Relaxed structures from a DFT study of V on Rh's site at the 1/2⟨110⟩ 60° dislocation in Rh (Fm-3m)

They can include metastable forms and reference structures, such as a clean host or a free molecule. Learned potentials proposed many of the starting structures, and made any amorphous part.

The defect in the dipole's cell (Rh629V), relaxed in PBEsol with the first 423 atoms held:
630
Lattice="40.6923 0 -0.6684 1.2043 26.2167 0.6924 0 0 8.0214" pbc="T T T"
Rh 19.523 1.009 -0.283
Rh 24.29 0.858 -0.246
Rh 25.884 3.016 -0.175
Rh 21.156 3.115 -0.21
Rh 22.783 5.244 -0.15
Rh 38.204 7.618 -0.202
Rh 30.61 3.037 -0.112
Rh 35.337 3.162 -0.056
Rh 27.461 5.187 -0.125
Rh 32.133 5.243 -0.098
Rh 36.815 5.379 -0.078
Rh 24.398 7.395 -0.107
Rh 29.011 7.377 -0.102
Rh 19.806 7.525 -0.113
Rh 33.62 7.463 -0.122
Rh 25.966 9.565 -0.075
Rh 21.406 9.667 -0.066
Rh 40.088 3.338 0.003
Rh 22.964 11.813 -0.026
Rh 23.121 18.385 0.141
Rh 2.021 7.829 0.24
Rh 22.22 22.829 0.285
Rh 23.88 24.935 0.37
Rh 0.868 5.543 0.703
Rh 2.701 1.299 0.774
Rh 7.524 1.367 0.937
Rh 4.237 3.482 0.891
Rh 17.13 1.117 1.041
Rh 12.33 1.321 1.006
Rh 9.119 3.534 1.036
Rh 40.47 7.722 1.049
Rh 26.672 0.838 1.121
Rh 21.91 0.917 1.071
Rh 23.523 3.05 1.142
Rh 18.78 3.206 1.115
Rh 13.991 3.427 1.091
Rh 5.761 5.64 1.101
Rh 28.246 3.013 1.191
Rh 25.124 5.201 1.198
Rh 29.797 5.202 1.227
Rh 20.435 5.313 1.179
Rh 34.471 5.305 1.249
Rh 15.682 5.508 1.171
Rh 10.679 5.668 1.161
Rh 22.096 7.448 1.227
Rh 26.704 7.371 1.234
Rh 31.317 7.41 1.23
Rh 35.918 7.533 1.186
Rh 17.535 7.624 1.223
Rh 13.092 7.872 1.235
Rh 32.972 3.09 1.255
Rh 37.709 3.246 1.306
Rh 39.172 5.462 1.281
Rh 8.712 7.89 1.279
Rh 23.683 9.601 1.267
Rh 19.139 9.757 1.275
Rh 14.644 9.988 1.295
Rh 10.167 10.113 1.344
Rh 25.233 11.763 1.299
Rh 20.701 11.896 1.32
Rh 16.198 12.118 1.341
Rh 4.257 7.856 1.431
Rh 5.706 10.07 1.444
Rh 7.198 12.293 1.428
Rh 11.697 12.292 1.371
Rh 22.263 14.033 1.359
Rh 17.765 14.255 1.383
Rh 13.247 14.443 1.402
Rh 8.709 14.504 1.432
Rh 19.325 16.389 1.43
Rh 14.805 16.59 1.442
Rh 2.382 25.305 1.436
Rh 2.685 12.212 1.54
Rh 4.172 14.444 1.496
Rh 5.676 16.668 1.478
Rh 10.244 16.691 1.451
Rh 20.916 18.511 1.486
Rh 16.405 18.732 1.489
Rh 7.199 18.879 1.478
Rh 11.812 18.861 1.483
Rh 22.987 20.644 1.546
Rh 18.137 20.854 1.539
Rh 4.077 21.012 1.474
Rh 13.427 21.012 1.526
Rh 8.749 21.069 1.501
Rh 5.6 23.218 1.488
Rh 7.151 25.407 1.544
Rh 1.209 9.975 1.613
Rh 19.818 22.943 1.608
Rh 15.054 23.141 1.586
Rh 10.326 23.24 1.551
Rh 11.919 25.398 1.622
Rh 21.478 25.03 1.687
Rh 16.687 25.248 1.658
Rh 0.304 1.219 2.051
Rh 1.797 3.434 2.077
Rh 5.11 1.342 2.204
Rh 9.931 1.367 2.315
Rh 6.673 3.512 2.323
Rh 3.327 5.594 2.303
Rh 24.29 0.858 2.428
Rh 19.523 1.009 2.391
Rh 14.732 1.227 2.363
Rh 16.392 3.313 2.441
Rh 11.568 3.517 2.406
Rh 25.884 3.016 2.499
Rh 21.156 3.115 2.464
Rh 22.783 5.244 2.524
Rh 27.461 5.187 2.549
Rh 18.073 5.403 2.511
Rh 13.223 5.612 2.504
Rh 8.193 5.663 2.482
Rh 38.204 7.618 2.472
Rh 30.61 3.037 2.562
Rh 35.337 3.162 2.617
Rh 32.133 5.243 2.576
Rh 36.815 5.379 2.596
Rh 24.398 7.395 2.567
Rh 29.011 7.377 2.572
Rh 19.806 7.525 2.561
Rh 33.62 7.463 2.552
Rh 15.296 7.746 2.563
Rh 10.905 7.923 2.589
Rh 25.966 9.565 2.599
Rh 21.406 9.667 2.608
Rh 16.886 9.868 2.619
Rh 22.964 11.813 2.648
Rh 40.088 3.338 2.677
Rh 6.492 7.859 2.666
Rh 7.936 10.096 2.723
Rh 12.404 10.082 2.652
Rh 18.446 12.002 2.666
Rh 13.949 12.223 2.691
Rh 9.446 12.31 2.731
Rh 20.013 14.139 2.709
Rh 15.511 14.36 2.73
Rh 4.946 12.263 2.812
Rh 6.442 14.485 2.795
Rh 10.978 14.492 2.751
Rh 21.568 16.268 2.755
Rh 17.072 16.499 2.775
Rh 7.96 16.694 2.798
Rh 12.528 16.655 2.783
Rh 23.121 18.385 2.815
Rh 18.676 18.633 2.826
Rh 4.893 18.845 2.82
Rh 14.114 18.809 2.823
Rh 9.506 18.885 2.816
Rh 6.413 21.054 2.822
Rh 3.238 23.165 2.794
Rh 4.764 25.371 2.82
Rh 2.021 7.829 2.913
Rh 3.464 10.04 2.855
Rh 20.527 20.749 2.879
Rh 15.775 20.943 2.871
Rh 11.086 21.055 2.852
Rh 17.43 23.051 2.935
Rh 7.963 23.243 2.859
Rh 12.687 23.206 2.908
Rh 9.538 25.418 2.928
Rh 22.22 22.829 2.959
Rh 23.88 24.935 3.044
Rh 19.08 25.14 3.009
Rh 14.3 25.339 2.979
Rh 2.701 1.299 3.447
Rh 0.868 5.543 3.376
Rh 7.524 1.367 3.611
Rh 4.237 3.482 3.565
Rh 21.91 0.917 3.744
Rh 17.13 1.117 3.714
Rh 12.33 1.321 3.679
Rh 9.119 3.534 3.71
Rh 40.47 7.722 3.722
Rh 26.672 0.838 3.795
Rh 23.523 3.05 3.816
Rh 18.78 3.206 3.788
Rh 13.991 3.427 3.765
Rh 15.682 5.508 3.845
Rh 5.761 5.64 3.775
Rh 10.679 5.668 3.835
Rh 28.247 3.013 3.864
Rh 32.972 3.09 3.929
Rh 25.124 5.201 3.871
Rh 29.797 5.202 3.901
Rh 20.435 5.313 3.852
Rh 34.471 5.305 3.923
Rh 22.096 7.448 3.901
Rh 26.704 7.371 3.908
Rh 31.317 7.41 3.904
Rh 35.918 7.533 3.86
Rh 17.535 7.624 3.897
Rh 13.092 7.872 3.909
Rh 23.683 9.601 3.941
Rh 19.139 9.757 3.949
Rh 37.709 3.246 3.98
Rh 39.172 5.462 3.955
Rh 8.712 7.89 3.953
Rh 14.644 9.988 3.969
Rh 10.167 10.113 4.018
Rh 25.233 11.763 3.972
Rh 20.7 11.896 3.994
Rh 16.198 12.118 4.015
Rh 11.697 12.292 4.044
Rh 22.263 14.033 4.033
Rh 4.257 7.856 4.105
Rh 5.706 10.07 4.117
Rh 7.198 12.293 4.102
Rh 17.765 14.255 4.057
Rh 13.247 14.443 4.076
Rh 8.709 14.504 4.106
Rh 19.325 16.389 4.104
Rh 14.805 16.59 4.116
Rh 10.244 16.691 4.125
Rh 4.077 21.012 4.148
Rh 2.382 25.305 4.11
Rh 2.685 12.212 4.213
Rh 4.172 14.444 4.17
Rh 5.676 16.668 4.152
Rh 20.916 18.511 4.16
Rh 16.405 18.732 4.162
Rh 7.199 18.879 4.152
Rh 11.812 18.861 4.156
Rh 22.987 20.644 4.22
Rh 18.137 20.854 4.213
Rh 13.427 21.012 4.2
Rh 8.749 21.069 4.175
Rh 5.6 23.218 4.161
Rh 10.326 23.24 4.225
Rh 7.151 25.407 4.217
Rh 1.209 9.975 4.286
Rh 19.818 22.943 4.282
Rh 15.054 23.141 4.26
Rh 16.687 25.248 4.332
Rh 11.919 25.398 4.295
Rh 21.478 25.03 4.36
Rh 0.304 1.219 4.725
Rh 1.797 3.434 4.751
Rh 5.11 1.342 4.877
Rh 14.732 1.227 5.036
Rh 9.931 1.367 4.989
Rh 6.672 3.512 4.996
Rh 3.327 5.594 4.977
Rh 24.29 0.858 5.102
Rh 19.523 1.009 5.065
Rh 21.156 3.115 5.138
Rh 16.392 3.313 5.115
Rh 11.568 3.517 5.079
Rh 38.204 7.618 5.146
Rh 25.884 3.016 5.173
Rh 30.61 3.037 5.236
Rh 22.783 5.244 5.198
Rh 27.461 5.187 5.223
Rh 32.133 5.243 5.25
Rh 18.073 5.403 5.184
Rh 13.223 5.612 5.177
Rh 8.193 5.663 5.156
Rh 24.398 7.395 5.241
Rh 29.011 7.377 5.246
Rh 19.806 7.525 5.234
Rh 33.62 7.463 5.226
Rh 15.296 7.746 5.237
Rh 35.337 3.162 5.291
Rh 40.088 3.338 5.35
Rh 36.815 5.379 5.27
Rh 6.492 7.859 5.34
Rh 10.905 7.923 5.263
Rh 25.966 9.565 5.272
Rh 21.406 9.667 5.282
Rh 16.886 9.868 5.293
Rh 12.404 10.082 5.325
Rh 22.964 11.813 5.321
Rh 18.446 12.002 5.34
Rh 7.936 10.096 5.397
Rh 13.949 12.223 5.365
Rh 9.446 12.31 5.404
Rh 20.013 14.139 5.382
Rh 15.511 14.36 5.403
Rh 10.978 14.492 5.425
Rh 21.568 16.268 5.429
Rh 17.072 16.499 5.448
Rh 3.464 10.04 5.529
Rh 4.946 12.263 5.486
Rh 6.442 14.485 5.469
Rh 7.96 16.694 5.472
Rh 12.528 16.655 5.456
Rh 23.121 18.385 5.488
Rh 18.676 18.633 5.5
Rh 4.893 18.845 5.494
Rh 14.114 18.809 5.497
Rh 9.506 18.885 5.49
Rh 15.775 20.943 5.544
Rh 6.413 21.054 5.496
Rh 11.086 21.055 5.526
Rh 3.238 23.165 5.468
Rh 7.963 23.243 5.533
Rh 4.764 25.371 5.494
Rh 2.021 7.829 5.587
Rh 20.527 20.749 5.552
Rh 22.22 22.829 5.633
Rh 17.43 23.051 5.608
Rh 12.687 23.206 5.582
Rh 9.538 25.418 5.602
Rh 23.88 24.935 5.718
Rh 19.08 25.14 5.682
Rh 14.3 25.339 5.653
Rh 0.868 5.543 6.05
Rh 2.701 1.299 6.121
Rh 4.237 3.482 6.239
Rh 7.524 1.367 6.284
Rh 21.91 0.917 6.418
Rh 17.13 1.117 6.388
Rh 12.33 1.321 6.353
Rh 13.991 3.427 6.438
Rh 9.119 3.534 6.383
Rh 5.761 5.64 6.449
Rh 40.47 7.722 6.396
Rh 26.672 0.838 6.469
Rh 23.523 3.05 6.489
Rh 28.247 3.013 6.538
Rh 18.78 3.206 6.462
Rh 25.124 5.201 6.545
Rh 20.435 5.313 6.526
Rh 15.682 5.508 6.518
Rh 10.679 5.668 6.509
Rh 35.918 7.533 6.533
Rh 32.972 3.09 6.603
Rh 29.797 5.202 6.575
Rh 34.471 5.305 6.596
Rh 39.172 5.462 6.629
Rh 22.096 7.448 6.574
Rh 26.704 7.371 6.581
Rh 31.317 7.41 6.577
Rh 17.535 7.624 6.571
Rh 8.712 7.89 6.627
Rh 13.092 7.872 6.583
Rh 23.683 9.601 6.614
Rh 19.139 9.757 6.622
Rh 14.644 9.988 6.643
Rh 25.233 11.763 6.646
Rh 37.709 3.246 6.654
Rh 10.167 10.113 6.691
Rh 20.701 11.896 6.667
Rh 16.198 12.118 6.689
Rh 11.697 12.292 6.718
Rh 22.263 14.033 6.706
Rh 17.765 14.255 6.731
Rh 4.257 7.856 6.778
Rh 5.706 10.071 6.791
Rh 7.198 12.293 6.775
Rh 4.172 14.444 6.843
Rh 13.247 14.443 6.75
Rh 8.709 14.504 6.78
Rh 19.325 16.389 6.778
Rh 14.805 16.59 6.79
Rh 5.676 16.668 6.826
Rh 10.244 16.691 6.799
Rh 20.916 18.511 6.834
Rh 16.405 18.732 6.836
Rh 7.199 18.879 6.826
Rh 11.812 18.861 6.83
Rh 4.077 21.012 6.821
Rh 8.749 21.069 6.848
Rh 5.6 23.218 6.835
Rh 2.382 25.305 6.784
Rh 2.685 12.212 6.887
Rh 22.987 20.644 6.893
Rh 18.137 20.854 6.886
Rh 13.427 21.012 6.874
Rh 15.054 23.141 6.934
Rh 10.326 23.24 6.898
Rh 7.151 25.407 6.891
Rh 1.209 9.975 6.96
Rh 19.818 22.943 6.956
Rh 21.478 25.03 7.035
Rh 16.687 25.248 7.006
Rh 11.919 25.398 6.969
Rh 0.304 1.219 7.398
Rh 1.797 3.434 7.424
Rh 5.11 1.342 7.551
Rh 14.732 1.227 7.71
Rh 9.931 1.367 7.662
Rh 6.672 3.512 7.67
Rh 3.327 5.594 7.651
Rh 16.392 3.313 7.788
Rh 11.568 3.517 7.753
Rh 8.193 5.663 7.829
Rh 18.073 5.403 7.858
Rh 13.223 5.612 7.851
Rh 15.296 7.746 7.911
Rh 10.905 7.924 7.936
Rh 6.492 7.859 8.014
Rh 16.886 9.868 7.967
Rh 12.404 10.082 7.999
Rh 18.446 12.002 8.014
Rh 13.949 12.223 8.038
Rh 7.936 10.096 8.07
Rh 9.446 12.31 8.078
Rh 20.013 14.139 8.057
Rh 15.511 14.36 8.078
Rh 6.442 14.485 8.143
Rh 10.978 14.492 8.1
Rh 21.568 16.268 8.102
Rh 17.072 16.499 8.123
Rh 7.96 16.694 8.146
Rh 12.528 16.655 8.131
Rh 3.238 23.165 8.142
Rh 3.464 10.04 8.202
Rh 4.946 12.263 8.16
Rh 18.676 18.633 8.174
Rh 4.893 18.845 8.168
Rh 14.114 18.809 8.171
Rh 9.506 18.885 8.164
Rh 20.527 20.749 8.227
Rh 15.775 20.943 8.219
Rh 6.413 21.054 8.171
Rh 11.086 21.055 8.2
Rh 7.963 23.243 8.207
Rh 4.764 25.371 8.168
Rh 17.43 23.051 8.283
Rh 12.687 23.206 8.256
Rh 14.3 25.339 8.327
Rh 9.538 25.418 8.276
Rh 19.08 25.14 8.357
Rh 39.639 9.878 -0.3
Rh 29.058 0.849 -0.171
Rh 35.098 9.7 -0.17
Rh 36.579 11.948 -0.231
Rh 33.528 14.051 -0.158
Rh 33.828 0.947 -0.062
Rh 30.535 9.588 -0.101
Rh 27.502 11.753 -0.055
Rh 32.04 11.813 -0.118
Rh 30.515 16.195 -0.056
Rh 38.596 1.12 0.006
Rh 24.515 13.964 0.007
Rh 29.016 13.967 -0.049
Rh 26.046 16.142 0.036
Rh 31.997 18.428 -0.005
Rh 27.502 18.366 0.103
Rh 25.53 20.587 0.216
Rh 30.442 20.616 0.27
Rh 27.091 22.721 0.34
Rh 28.685 24.889 0.438
Rh 31.976 22.771 0.478
Rh 33.509 24.95 0.6
Rh 35.314 20.655 0.671
Rh 36.819 22.918 0.705
Rh 38.297 25.126 0.7
Rh 40.085 20.876 0.783
Rh 41.565 23.092 0.763
Rh 40.324 14.307 0.941
Rh 38.7 18.639 0.905
Rh 38.845 12.044 1.031
Rh 37.267 16.376 1.006
Rh 37.373 9.78 1.11
Rh 35.793 14.123 1.097
V 34.213 18.405 1.135
Rh 31.447 0.883 1.227
Rh 32.818 9.635 1.208
Rh 34.31 11.878 1.169
Rh 31.262 13.982 1.242
Rh 32.76 16.246 1.206
Rh 36.208 1.031 1.31
Rh 28.252 9.564 1.252
Rh 29.77 11.773 1.257
Rh 26.767 13.945 1.321
Rh 28.279 16.162 1.332
Rh 23.809 16.174 1.4
Rh 29.724 18.397 1.392
Rh 1.112 16.556 1.546
Rh 25.308 18.331 1.464
Rh 2.59 18.792 1.497
Rh 28.018 20.592 1.571
Rh 24.641 22.738 1.644
Rh 32.87 20.606 1.708
Rh 29.54 22.744 1.725
Rh 26.278 24.889 1.734
Rh 31.1 24.914 1.84
Rh 34.405 22.799 1.966
Rh 35.899 25.028 1.997
Rh 37.731 20.792 2.098
Rh 39.194 23.008 2.074
Rh 40.691 25.221 2.069
Rh 40.986 18.722 2.192
Rh 41.111 12.137 2.287
Rh 39.528 16.477 2.271
Rh 36.393 18.542 2.283
Rh 39.639 9.878 2.374
Rh 36.579 11.948 2.439
Rh 38.055 14.215 2.353
Rh 35.001 16.298 2.427
Rh 29.058 0.85 2.503
Rh 35.098 9.699 2.503
Rh 33.53 14.054 2.512
Rh 33.827 0.948 2.612
Rh 30.535 9.586 2.573
Rh 27.502 11.751 2.619
Rh 32.04 11.811 2.557
Rh 29.014 13.964 2.627
Rh 30.508 16.183 2.611
Rh 31.951 18.387 2.644
Rh 38.6 1.123 2.68
Rh 24.515 13.964 2.68
Rh 26.046 16.142 2.709
Rh 3.392 16.621 2.843
Rh 27.5 18.365 2.775
Rh 1.739 20.951 2.8
Rh 1.901 14.385 2.884
Rh 25.53 20.588 2.89
Rh 30.449 20.608 2.943
Rh 27.09 22.722 3.013
Rh 28.685 24.889 3.111
Rh 31.963 22.776 3.152
Rh 33.509 24.95 3.273
Rh 35.349 20.71 3.353
Rh 36.813 22.915 3.376
Rh 41.567 23.093 3.437
Rh 38.301 25.13 3.373
Rh 40.085 20.877 3.455
Rh 40.325 14.305 3.614
Rh 38.702 18.637 3.578
Rh 38.846 12.042 3.704
Rh 37.258 16.381 3.68
Rh 37.372 9.783 3.785
Rh 34.308 11.87 3.843
Rh 35.795 14.101 3.782
Rh 34.197 18.423 3.76
Rh 31.447 0.882 3.901
Rh 28.251 9.562 3.926
Rh 32.817 9.634 3.882
Rh 29.77 11.772 3.93
Rh 31.27 13.993 3.914
Rh 32.75 16.218 3.879
Rh 36.21 1.032 3.984
Rh 26.766 13.945 3.996
Rh 28.277 16.16 4.006
Rh 23.809 16.174 4.074
Rh 25.311 18.331 4.14
Rh 29.708 18.403 4.08
Rh 1.112 16.555 4.22
Rh 2.59 18.792 4.171
Rh 28.006 20.593 4.244
Rh 24.641 22.739 4.318
Rh 32.875 20.658 4.394
Rh 29.531 22.742 4.399
Rh 26.279 24.889 4.408
Rh 31.097 24.912 4.513
Rh 34.408 22.813 4.641
Rh 39.194 23.008 4.748
Rh 35.903 25.032 4.671
Rh 40.691 25.222 4.743
Rh 37.729 20.788 4.773
Rh 39.53 16.472 4.942
Rh 40.983 18.722 4.865
Rh 39.641 9.877 5.048
Rh 41.112 12.137 4.961
Rh 38.061 14.213 5.024
Rh 36.427 18.531 5
Rh 36.58 11.947 5.115
Rh 35.002 16.288 5.117
Rh 29.06 0.845 5.176
Rh 30.535 9.587 5.246
Rh 35.097 9.697 5.177
Rh 32.039 11.812 5.231
Rh 33.53 14.048 5.19
Rh 33.828 0.948 5.286
Rh 27.503 11.752 5.292
Rh 29.017 13.965 5.299
Rh 30.511 16.193 5.287
Rh 31.966 18.407 5.302
Rh 38.599 1.124 5.353
Rh 24.515 13.964 5.354
Rh 26.046 16.142 5.384
Rh 3.393 16.62 5.516
Rh 27.505 18.366 5.455
Rh 1.739 20.951 5.473
Rh 1.901 14.384 5.558
Rh 25.525 20.588 5.565
Rh 30.445 20.612 5.617
Rh 27.088 22.721 5.688
Rh 31.966 22.773 5.82
Rh 28.683 24.888 5.785
Rh 33.507 24.953 5.947
Rh 35.341 20.706 6.015
Rh 38.3 25.129 6.047
Rh 40.088 20.878 6.131
Rh 36.814 22.913 6.054
Rh 41.566 23.093 6.111
Rh 38.711 18.637 6.24
Rh 40.325 14.306 6.29
Rh 37.261 16.375 6.349
Rh 38.846 12.044 6.379
Rh 35.797 14.106 6.437
Rh 37.373 9.783 6.456
Rh 34.309 11.87 6.518
Rh 34.184 18.43 6.531
Rh 31.447 0.883 6.576
Rh 28.251 9.562 6.6
Rh 32.817 9.634 6.555
Rh 29.77 11.773 6.604
Rh 31.269 13.999 6.592
Rh 32.752 16.227 6.553
Rh 36.21 1.032 6.658
Rh 26.766 13.945 6.669
Rh 23.808 16.174 6.747
Rh 28.279 16.16 6.681
Rh 29.723 18.4 6.74
Rh 25.308 18.331 6.811
Rh 2.586 18.792 6.842
Rh 1.112 16.555 6.894
Rh 28.014 20.594 6.919
Rh 24.641 22.739 6.992
Rh 32.879 20.669 7.066
Rh 29.536 22.745 7.073
Rh 26.278 24.889 7.082
Rh 31.099 24.913 7.189
Rh 34.415 22.813 7.323
Rh 35.901 25.031 7.344
Rh 37.724 20.785 7.448
Rh 39.193 23.007 7.421
Rh 40.692 25.222 7.417
Rh 40.987 18.722 7.541
Rh 41.111 12.137 7.635
Rh 39.527 16.477 7.616
Rh 38.056 14.213 7.699
Rh 36.44 18.519 7.671
Rh 34.994 16.313 7.813
Rh 1.74 20.951 8.148
Rh 1.901 14.384 8.231
Rh 3.392 16.621 8.19
